Relaxed structures: Fd-3m La2Zr2O7(110) on P63mc MgTe(11-20)

2 cells of La2Zr2O7(110) on 3 of MgTe(11-20), with [1-10] along [1-100]; the film is strained by +3.5% and +3.4% in the plane and −2.1% along its normal. The learned potential PET-MAD placed the film on the substrate, for up to three pairs of terminations. DFT then relaxed up to 6 Å on each side of the interface, with the rest of the substrate held and the rest of the film rigid, and the same atoms of each slab alone.

The strained slab of Fd-3m La2Zr2O7(110) alone (40 La, 140 O and 40 Zr atoms), relaxed in r2SCAN+rVV10:
220
Lattice="0 7.8884 0 -22.3084 0 0 0 0 33.6" pbc="T T F"
O -18.371 2.182 7.333
O -7.217 2.182 7.333
O -18.535 5.551 7.303
O -7.381 5.551 7.303
La -16.986 0.309 7.55
La -5.832 0.309 7.55
Zr -17.339 4.005 7.619
Zr -6.185 4.005 7.619
O -15.728 2.35 7.837
O -4.574 2.35 7.837
O -15.76 5.401 7.869
O -4.606 5.401 7.869
O -21.442 0.003 9.325
O -18.385 0.028 9.307
O -15.256 0.013 9.265
O -10.287 0.003 9.325
O -7.231 0.028 9.307
O -4.102 0.013 9.265
La -19.896 5.929 9.272
La -8.742 5.929 9.272
La -19.948 1.943 9.351
La -8.794 1.943 9.351
O -18.039 3.945 9.428
O -6.885 3.945 9.428
O -21.128 3.95 9.429
O -9.973 3.95 9.429
Zr -14.591 5.846 9.445
Zr -3.437 5.846 9.445
Zr -14.539 2.077 9.473
Zr -3.385 2.077 9.473
O -13.719 3.957 9.509
O -2.565 3.957 9.509
O -12.921 1.56 10.667
O -1.767 1.56 10.667
O -12.923 6.326 10.651
O -1.769 6.326 10.651
O -15.812 2.301 10.962
O -4.658 2.301 10.962
La -11.592 4.005 11.006
La -0.438 4.005 11.006
O -15.822 5.616 10.966
O -4.668 5.616 10.966
Zr -11.462 7.883 11.034
Zr -0.308 7.883 11.034
Zr -17.252 3.947 11.312
Zr -6.097 3.947 11.312
La -17.235 7.871 11.274
La -6.081 7.871 11.274
O -21.316 1.6 11.54
O -10.162 1.6 11.54
O -18.52 2.326 11.542
O -7.366 2.326 11.542
O -18.518 5.58 11.539
O -7.364 5.58 11.539
O -21.341 6.274 11.552
O -10.187 6.274 11.552
O -19.044 0.007 13.066
O -15.715 0.008 13.067
O -7.89 0.007 13.066
O -4.56 0.008 13.067
Zr -19.928 1.978 13.068
La -14.352 1.978 13.066
Zr -8.774 1.978 13.068
La -3.198 1.978 13.066
O -20.811 3.946 13.071
O -12.988 3.947 13.067
O -9.656 3.946 13.071
O -1.834 3.947 13.067
O -16.237 3.957 13.067
O -5.083 3.957 13.067
Zr -19.927 5.922 13.066
La -14.351 5.922 13.067
Zr -8.773 5.922 13.066
La -3.196 5.922 13.067
O -12.472 7.879 13.067
O -1.318 7.879 13.067
O -21.324 1.614 14.614
O -10.17 1.614 14.614
O -18.53 2.338 14.611
O -7.376 2.338 14.611
O -18.525 5.562 14.613
O -7.371 5.562 14.613
O -21.332 6.282 14.609
O -10.178 6.282 14.609
La -17.141 0.007 14.931
Zr -11.562 0.006 14.934
La -5.986 0.007 14.931
Zr -0.408 0.006 14.934
La -11.563 3.95 14.933
La -0.408 3.95 14.933
Zr -17.141 3.951 14.934
Zr -5.987 3.951 14.934
O -12.947 1.621 15.256
O -1.792 1.621 15.256
O -15.754 2.336 15.258
O -4.6 2.336 15.258
O -15.746 5.558 15.256
O -4.592 5.558 15.256
O -12.954 6.287 15.26
O -1.8 6.287 15.26
O -21.814 0.013 16.8
O -18.565 0.003 16.8
O -15.234 0.002 16.805
O -10.66 0.013 16.8
O -7.411 0.003 16.8
O -4.079 0.002 16.805
La -19.928 1.978 16.8
Zr -14.35 1.978 16.8
La -8.774 1.978 16.8
Zr -3.196 1.978 16.8
O -18.049 3.934 16.801
O -6.895 3.934 16.801
O -21.292 3.952 16.8
O -13.467 3.952 16.799
O -10.137 3.952 16.8
O -2.313 3.952 16.799
La -19.93 5.922 16.8
Zr -14.351 5.922 16.802
La -8.775 5.922 16.8
Zr -3.197 5.922 16.802
O -12.948 1.618 18.346
O -1.794 1.618 18.346
O -15.755 2.337 18.342
O -4.6 2.337 18.342
O -15.747 5.558 18.348
O -4.593 5.558 18.348
O -12.953 6.282 18.344
O -1.799 6.282 18.344
La -17.14 0.006 18.666
Zr -11.564 0.006 18.668
La -5.985 0.006 18.666
Zr -0.409 0.006 18.668
Zr -17.14 3.95 18.668
Zr -5.985 3.95 18.668
La -11.563 3.951 18.665
La -0.409 3.951 18.665
O -21.323 1.614 18.99
O -10.169 1.614 18.99
O -18.532 2.342 18.993
O -7.377 2.342 18.993
O -18.524 5.566 18.989
O -7.369 5.566 18.989
O -21.331 6.28 18.991
O -10.177 6.28 18.991
O -19.044 0.007 20.533
O -15.715 0.008 20.534
O -7.89 0.007 20.533
O -4.56 0.008 20.534
Zr -19.928 1.978 20.535
La -14.352 1.978 20.533
Zr -8.774 1.978 20.535
La -3.198 1.978 20.533
O -20.811 3.946 20.538
O -12.988 3.947 20.534
O -9.656 3.946 20.538
O -1.834 3.947 20.534
O -16.237 3.957 20.534
O -5.083 3.957 20.534
Zr -19.927 5.922 20.533
La -14.351 5.922 20.534
Zr -8.773 5.922 20.533
La -3.196 5.922 20.534
O -12.472 7.879 20.534
O -1.318 7.879 20.534
O -18.503 2.318 22.046
O -7.348 2.318 22.046
O -21.329 6.296 22.036
O -10.175 6.296 22.036
O -21.298 1.583 22.059
O -10.144 1.583 22.059
O -18.506 5.583 22.052
O -7.352 5.583 22.052
Zr -17.248 3.948 22.292
Zr -6.094 3.948 22.292
La -17.264 7.871 22.297
La -6.109 7.871 22.297
O -15.796 2.308 22.642
O -4.642 2.308 22.642
La -11.6 4.001 22.611
La -0.446 4.001 22.611
O -15.813 5.614 22.644
O -4.659 5.614 22.644
Zr -11.457 7.879 22.57
Zr -0.303 7.879 22.57
O -12.916 1.578 22.916
O -1.762 1.578 22.916
O -12.923 6.32 22.939
O -1.769 6.32 22.939
Zr -14.53 2.075 24.132
Zr -3.376 2.075 24.132
O -21.11 3.949 24.148
O -9.956 3.949 24.148
O -13.704 3.961 24.128
O -2.549 3.961 24.128
O -18.05 3.936 24.172
O -6.896 3.936 24.172
Zr -14.584 5.844 24.169
Zr -3.43 5.844 24.169
O -21.459 0.001 24.29
O -18.333 0.032 24.292
O -10.305 0.001 24.29
O -7.179 0.032 24.292
La -19.941 1.95 24.261
La -8.787 1.95 24.261
La -19.885 5.92 24.35
La -8.73 5.92 24.35
O -15.165 0.019 24.385
O -4.011 0.019 24.385
O -15.748 2.362 25.748
O -4.593 2.362 25.748
O -15.776 5.399 25.731
O -4.622 5.399 25.731
Zr -17.332 3.986 25.979
Zr -6.178 3.986 25.979
La -16.959 0.315 26.059
La -5.804 0.315 26.059
O -18.372 2.161 26.283
O -7.218 2.161 26.283
O -18.558 5.524 26.314
O -7.404 5.524 26.314
